Relaxed structures: Cmcm HfTe5(010) on Fm-3m Au(111)

2 cells of HfTe5(010) on 14 of Au(111), with [100] along [2-31]; the film is strained by −2.8% and −3.7% in the plane and +1.7% along its normal. The learned potential PET-MAD placed the film on the substrate, for up to three pairs of terminations. DFT then relaxed up to 6 Å on each side of the interface, with the rest of the substrate held and the rest of the film rigid, and the same atoms of each slab alone.

The interface (70 Au, 8 Hf and 40 Te atoms), relaxed in r2SCAN+rVV10:
118
Lattice="-1.4537 7.5535 0 -13.0831 -2.5178 0 0 0 38.4" pbc="T T F"
Au -13.082 -0.842 6.879
Au -10.174 -0.842 6.879
Au -7.267 -0.842 6.879
Au -11.628 1.676 6.879
Au -8.721 1.676 6.879
Au -5.813 1.676 6.879
Au -2.906 1.676 6.879
Au -13.082 4.194 6.879
Au -10.174 4.194 6.879
Au -7.267 4.194 6.879
Au -4.36 4.194 6.879
Au -1.452 4.194 6.879
Au -5.813 6.712 6.879
Au -2.906 6.712 6.879
Au -11.629 -0.004 9.307
Au -8.722 -0.004 9.307
Au -5.815 -0.004 9.307
Au -2.907 -0.004 9.307
Au -13.083 2.514 9.307
Au -10.176 2.514 9.307
Au -7.268 2.514 9.307
Au -4.361 2.514 9.307
Au -1.454 2.514 9.307
Au -11.629 5.032 9.307
Au -8.722 5.032 9.307
Au -5.815 5.032 9.307
Au -2.907 5.032 9.307
Au -1.454 7.55 9.307
Au -11.629 -1.679 11.678
Au -8.722 -1.679 11.678
Au -13.083 0.839 11.678
Au -10.176 0.839 11.678
Au -7.268 0.839 11.678
Au -4.361 0.839 11.678
Au -1.454 0.839 11.678
Au -11.629 3.357 11.678
Au -8.722 3.357 11.678
Au -5.815 3.357 11.678
Au -2.907 3.357 11.678
Au -7.268 5.875 11.678
Au -4.361 5.875 11.678
Au -1.454 5.875 11.678
Au -13.123 -0.864 14.03
Au -10.216 -0.843 14.004
Au -7.235 -0.838 13.986
Au -11.673 1.669 13.995
Au -8.721 1.7 14.005
Au -5.787 1.672 14.019
Au -2.905 1.653 14.047
Au -13.113 4.181 14.028
Au -10.183 4.212 14.044
Au -7.232 4.179 14.022
Au -4.337 4.176 14.041
Au -1.48 4.175 14.038
Au -5.782 6.693 14.023
Au -2.913 6.69 14.05
Au -8.707 -0.03 16.243
Au -10.247 2.505 16.304
Au -8.62 5.026 16.317
Au -11.716 -0.031 16.386
Au -5.718 0.006 16.379
Au -13.163 2.498 16.427
Au -7.175 2.495 16.38
Au -11.727 5.027 16.366
Au -5.721 5.03 16.447
Au -2.889 -0.013 16.504
Au -0.066 -0.012 16.483
Au -4.296 2.511 16.481
Au -1.468 2.507 16.494
Au -2.9 5.024 16.523
Te -10.513 1.494 19.007
Te -7.748 2.012 19.101
Te -11.28 5.242 19.11
Te -8.525 5.748 19.05
Te -2.267 1.098 20.108
Te -2.993 4.876 20.107
Hf -8.797 -0.147 20.751
Hf -9.524 3.612 20.775
Te -13.299 0.935 20.856
Te -5.033 2.529 20.894
Te -14.018 4.711 20.871
Te -5.753 6.302 20.881
Te -11.247 -0.606 22.206
Te -6.353 0.294 22.225
Te -11.977 3.149 22.219
Te -7.081 4.086 22.242
Hf -2.612 2.991 22.429
Hf -3.343 6.766 22.429
Te -9.176 1.721 22.995
Te -9.9 5.512 22.986
Te -3.61 0.837 24.144
Te -4.337 4.613 24.144
Te -0.894 1.366 24.151
Te -1.62 5.143 24.151
Te -10.149 -0.429 26.328
Te -7.433 0.11 26.325
Te -10.876 3.348 26.328
Te -8.16 3.887 26.325
Te -2.626 2.988 27.6
Te -3.353 6.765 27.6
Hf -9.152 1.73 28.041
Hf -9.879 5.506 28.041
Te -12.912 -0.949 28.285
Te -4.662 0.645 28.295
Te -13.639 2.828 28.285
Te -5.389 4.422 28.295
Te -11.582 1.267 29.583
Te -6.725 2.204 29.582
Te -12.309 5.044 29.583
Te -7.452 5.981 29.582
Hf -2.245 1.105 29.864
Hf -2.972 4.882 29.864
Te -8.803 -0.164 30.309
Te -9.53 3.613 30.309
Te -3.973 2.733 31.575
Te -1.254 3.254 31.582
Te -4.699 6.51 31.575
Te -1.981 7.031 31.582

The strained slab of Cmcm HfTe5(010) alone (8 Hf and 40 Te atoms), relaxed in r2SCAN+rVV10:
48
Lattice="-1.4537 7.5535 0 -13.0831 -2.5178 0 0 0 25.92" pbc="T T F"
Te -10.493 1.469 6.602
Te -7.782 1.991 6.606
Te -11.22 5.246 6.602
Te -8.509 5.768 6.606
Te -2.236 1.099 7.882
Te -2.963 4.875 7.882
Hf -8.777 -0.159 8.311
Hf -9.504 3.618 8.311
Te -13.26 0.937 8.613
Te -5.023 2.52 8.62
Te -13.987 4.714 8.613
Te -5.75 6.297 8.62
Te -11.202 -0.625 9.866
Te -6.357 0.306 9.873
Te -11.929 3.152 9.866
Te -7.083 4.082 9.873
Hf -2.597 2.986 10.163
Hf -3.324 6.763 10.163
Te -9.141 1.729 10.584
Te -9.868 5.506 10.584
Te -3.593 0.832 11.864
Te -0.877 1.362 11.872
Te -4.32 4.609 11.864
Te -1.603 5.139 11.872
Te -10.132 -0.433 14.049
Te -7.416 0.106 14.045
Te -10.859 3.344 14.049
Te -8.143 3.883 14.045
Te -2.609 2.984 15.321
Te -3.336 6.761 15.321
Hf -9.135 1.725 15.761
Hf -9.862 5.502 15.761
Te -12.895 -0.953 16.005
Te -4.645 0.641 16.015
Te -13.622 2.824 16.005
Te -5.372 4.418 16.015
Te -11.565 1.263 17.304
Te -6.708 2.2 17.302
Te -12.292 5.039 17.304
Te -7.435 5.977 17.302
Hf -2.228 1.101 17.584
Hf -2.955 4.878 17.584
Te -8.786 -0.168 18.03
Te -9.513 3.608 18.03
Te -3.956 2.729 19.296
Te -1.237 3.25 19.302
Te -4.682 6.506 19.296
Te -1.964 7.026 19.302
